Relaxed structures: P-421m BaSe3(100) on P63mc CuI(0001)A

2 cells of BaSe3(100) on 4 of CuI(0001)A, with [011] along [11-20]; the film is strained by −0.1% and −0.3% in the plane and +0.2% along its normal. The learned potential PET-MAD placed the film on the substrate, for up to three pairs of terminations. DFT then relaxed up to 6 Å on each side of the interface, with the rest of the substrate held and the rest of the film rigid, and the same atoms of each slab alone.

The interface (14 Ba, 28 Cu, 28 I and 42 Se atoms), relaxed in r2SCAN+rVV10:
112
Lattice="8.4318 0 0 -4.2159 7.3022 0 0 0 64" pbc="T T F"
I 2.117 1.136 7.664
I 6.332 1.219 7.738
I -0.049 4.907 7.654
I 4.294 4.907 7.676
Cu 2.114 3.651 8.392
Cu -0.004 2.416 8.627
Cu 4.243 2.422 8.629
Cu 2.125 6.109 8.632
Cu -2.081 6.076 8.794
I 0 2.435 11.26
I 4.213 2.435 11.262
I -2.109 6.086 11.33
I 2.106 6.084 11.261
Cu 2.108 1.217 12.17
Cu 6.324 1.217 12.17
Cu 0 4.868 12.17
Cu 4.216 4.868 12.17
I 2.108 1.217 14.753
I 6.324 1.217 14.753
I 0 4.868 14.753
I 4.216 4.868 14.753
Cu 0 2.434 15.652
Cu 4.216 2.434 15.652
Cu -2.108 6.085 15.652
Cu 2.108 6.085 15.652
I 0 2.434 18.235
I 4.216 2.434 18.235
I -2.108 6.085 18.235
I 2.108 6.085 18.235
Cu 2.108 1.217 19.134
Cu 6.324 1.217 19.134
Cu 0 4.868 19.134
Cu 4.216 4.868 19.134
I 2.108 1.217 21.717
I 6.324 1.217 21.717
I 0 4.868 21.717
I 4.216 4.868 21.717
Cu 0 2.434 22.616
Cu 4.216 2.434 22.616
Cu -2.108 6.085 22.616
Cu 2.108 6.085 22.616
I -0.001 2.411 25.201
I 4.25 2.45 25.202
I -2.057 6.104 25.204
I 2.097 6.068 25.203
Cu 2.14 1.245 26.104
Cu 6.325 1.196 26.128
Cu -0.001 4.826 26.145
Cu 4.251 4.901 26.053
I 4.21 5.037 28.622
I 6.389 1.047 28.712
I 2.061 1.35 28.664
I 0.151 4.75 28.739
Cu 4.242 2.428 29.336
Cu -1.968 6.169 29.381
Cu -2.008 3.607 29.478
Se 5.276 2.813 31.51
Se -1.134 6.387 31.584
Se 2.508 1.016 32.87
Se 4.666 4.745 32.896
Ba 1.758 7.178 32.998
Ba -0.325 3.52 33.052
Se 2.731 4.277 34.219
Se 0.595 0.621 34.266
Se 5.796 2.345 35.142
Se -0.515 6.008 35.152
Ba 2.805 1.708 36.518
Ba 4.915 5.357 36.517
Se 6.342 0.501 36.566
Se 0.02 4.159 36.568
Se -0.202 0.957 37.937
Se 1.906 4.608 37.937
Se 5.116 2.872 38.789
Se -1.208 6.523 38.789
Se 2.43 1.065 40.189
Ba -0.347 3.548 40.194
Se 4.538 4.716 40.189
Ba 1.761 7.199 40.194
Se 0.555 0.658 41.599
Se 2.663 4.309 41.599
Se 5.78 2.399 42.453
Se -0.544 6.05 42.453
Se 6.36 0.547 43.843
Se 0.036 4.198 43.843
Ba 2.813 1.721 43.855
Ba 4.921 5.372 43.855
Se -0.202 0.957 45.26
Se 1.906 4.608 45.26
Se 5.116 2.872 46.111
Se -1.208 6.523 46.111
Se 2.43 1.065 47.511
Ba -0.347 3.548 47.516
Se 4.538 4.716 47.511
Ba 1.761 7.199 47.516
Se 0.555 0.658 48.921
Se 2.663 4.309 48.921
Se 5.78 2.399 49.775
Se -0.544 6.05 49.775
Se 6.345 0.532 51.119
Se 0.021 4.183 51.119
Ba 2.839 1.702 51.204
Ba 4.947 5.353 51.204
Se -0.194 0.966 52.512
Se 1.914 4.617 52.512
Se 4.99 2.956 53.608
Se -1.334 6.607 53.608
Ba -0.301 3.503 54.601
Ba 1.807 7.154 54.601
Se 2.241 1.176 55.014
Se 4.349 4.827 55.014
Se 0.318 0.753 56.31
Se 2.426 4.404 56.31

The strained slab of P-421m BaSe3(100) alone (14 Ba and 42 Se atoms), relaxed in r2SCAN+rVV10:
56
Lattice="8.4318 0 0 -4.2159 7.3022 0 0 0 38.4" pbc="T T F"
Se 5.318 2.717 6.767
Se -1.007 6.367 6.767
Se 2.658 0.954 8.062
Se 4.766 4.605 8.062
Ba -0.39 3.541 8.451
Ba 1.718 7.192 8.451
Se 0.708 0.556 9.46
Se 2.816 4.207 9.46
Se 5.801 2.36 10.541
Se -0.523 6.012 10.541
Ba 2.8 1.721 11.834
Ba 4.907 5.372 11.833
Se 6.356 0.503 11.933
Se 0.033 4.154 11.932
Se -0.177 0.964 13.278
Se 1.931 4.615 13.278
Se 5.141 2.879 14.13
Se -1.183 6.531 14.13
Se 2.455 1.072 15.53
Ba -0.322 3.555 15.535
Se 4.563 4.723 15.53
Ba 1.786 7.206 15.535
Se 0.58 0.665 16.94
Se 2.688 4.316 16.94
Se 5.805 2.406 17.794
Se -0.519 6.057 17.794
Se 6.385 0.554 19.184
Ba 2.838 1.728 19.195
Se 0.061 4.205 19.184
Ba 4.946 5.379 19.195
Se -0.177 0.964 20.6
Se 1.931 4.615 20.6
Se 5.141 2.879 21.452
Se -1.183 6.531 21.452
Se 2.455 1.072 22.852
Ba -0.322 3.555 22.857
Se 4.563 4.723 22.852
Ba 1.786 7.206 22.857
Se 0.58 0.665 24.262
Se 2.688 4.316 24.262
Se 5.805 2.406 25.116
Se -0.519 6.057 25.116
Se 6.37 0.539 26.46
Ba 2.864 1.709 26.545
Se 0.046 4.19 26.46
Ba 4.971 5.361 26.545
Se -0.169 0.973 27.853
Se 1.939 4.624 27.853
Se 5.015 2.964 28.949
Se -1.309 6.615 28.949
Ba -0.276 3.51 29.942
Ba 1.832 7.161 29.942
Se 2.266 1.183 30.355
Se 4.374 4.834 30.355
Se 0.343 0.76 31.651
Se 2.451 4.412 31.651

The interface (14 Ba, 28 Cu, 28 I and 42 Se atoms), relaxed in r2SCAN+rVV10:
112
Lattice="8.4318 0 0 -4.2159 7.3022 0 0 0 64" pbc="T T F"
I 2.118 1.129 7.237
I -0.067 4.915 7.237
I 4.31 4.908 7.239
Cu -2.094 6.086 8.346
Cu 0.807 2.893 8.48
Cu 3.43 2.89 8.484
Cu 2.121 5.162 8.481
I 0.019 2.446 10.892
I 4.207 2.445 10.894
I -2.103 6.089 10.908
I 2.113 6.071 10.892
Cu 2.115 1.213 11.799
Cu 6.332 1.219 11.763
Cu 0.001 4.875 11.799
Cu 4.229 4.874 11.799
I 2.108 1.217 14.376
I 6.324 1.217 14.376
I 0 4.868 14.376
I 4.216 4.868 14.376
Cu 0 2.434 15.275
Cu 4.216 2.434 15.275
Cu -2.108 6.085 15.275
Cu 2.108 6.085 15.275
I 0 2.434 17.858
I 4.216 2.434 17.858
I -2.108 6.085 17.858
I 2.108 6.085 17.858
Cu 2.108 1.217 18.757
Cu 6.324 1.217 18.757
Cu 0 4.868 18.757
Cu 4.216 4.868 18.757
I 2.108 1.217 21.34
I 6.324 1.217 21.34
I 0 4.868 21.34
I 4.216 4.868 21.34
Cu 0 2.434 22.239
Cu 4.216 2.434 22.239
Cu -2.108 6.085 22.239
Cu 2.108 6.085 22.239
I 0 2.434 24.822
I 4.216 2.434 24.822
I -2.108 6.085 24.822
I 2.108 6.085 24.822
Cu -0.04 4.858 25.574
Cu 2.12 1.21 25.725
Cu 6.323 1.21 25.839
Cu 4.167 4.898 25.926
Cu 2.454 6.129 27.88
I 0.117 5.041 28.098
I 2.321 1.128 28.31
I 6.537 1.329 28.433
I 4.49 4.767 28.504
Cu 0.277 2.588 29.002
Cu -1.819 6.138 29.577
Cu 4.236 2.378 29.651
I 1.358 3.455 31.175
Se 4.833 1.863 31.85
Se -1.585 5.573 31.817
Se 2.081 0.114 33.237
Se 4.31 3.714 33.291
Ba 1.283 6.179 33.396
Ba -0.781 2.59 33.567
Se 4.393 6.935 34.62
Se 2.423 3.32 34.735
Se 5.353 1.377 35.614
Se -0.938 5.117 35.605
Ba 2.376 0.784 36.956
Se -0.406 3.251 37.014
Ba 4.513 4.433 36.995
Se 1.707 6.838 37.023
Se 7.809 0.028 38.387
Se 1.485 3.679 38.387
Se 4.695 1.943 39.239
Se -1.629 5.594 39.239
Se 2.009 0.136 40.639
Ba -0.768 2.619 40.644
Se 4.117 3.787 40.639
Ba 1.34 6.27 40.644
Se 2.242 3.38 42.049
Se 4.35 7.031 42.049
Se 5.358 1.47 42.903
Se -0.965 5.121 42.903
Ba 2.391 0.792 44.304
Se -0.386 3.269 44.293
Ba 4.499 4.443 44.304
Se 1.722 6.92 44.293
Se 7.809 0.028 45.709
Se 1.485 3.679 45.709
Se 4.695 1.943 46.561
Se -1.629 5.594 46.561
Se 2.009 0.136 47.961
Ba -0.768 2.619 47.966
Se 4.117 3.787 47.961
Ba 1.34 6.27 47.966
Se 2.242 3.38 49.371
Se 4.35 7.031 49.371
Se 5.358 1.47 50.225
Se -0.965 5.121 50.225
Se -0.4 3.254 51.569
Se 1.707 6.905 51.569
Ba 2.417 0.773 51.654
Ba 4.525 4.424 51.654
Se 7.817 0.037 52.962
Se 1.493 3.688 52.962
Se 4.568 2.027 54.058
Se -1.755 5.679 54.058
Ba -0.723 2.574 55.051
Ba 1.385 6.225 55.051
Se 1.819 0.247 55.465
Se 3.927 3.898 55.465
Se 2.004 3.475 56.761
Se 4.112 7.127 56.761
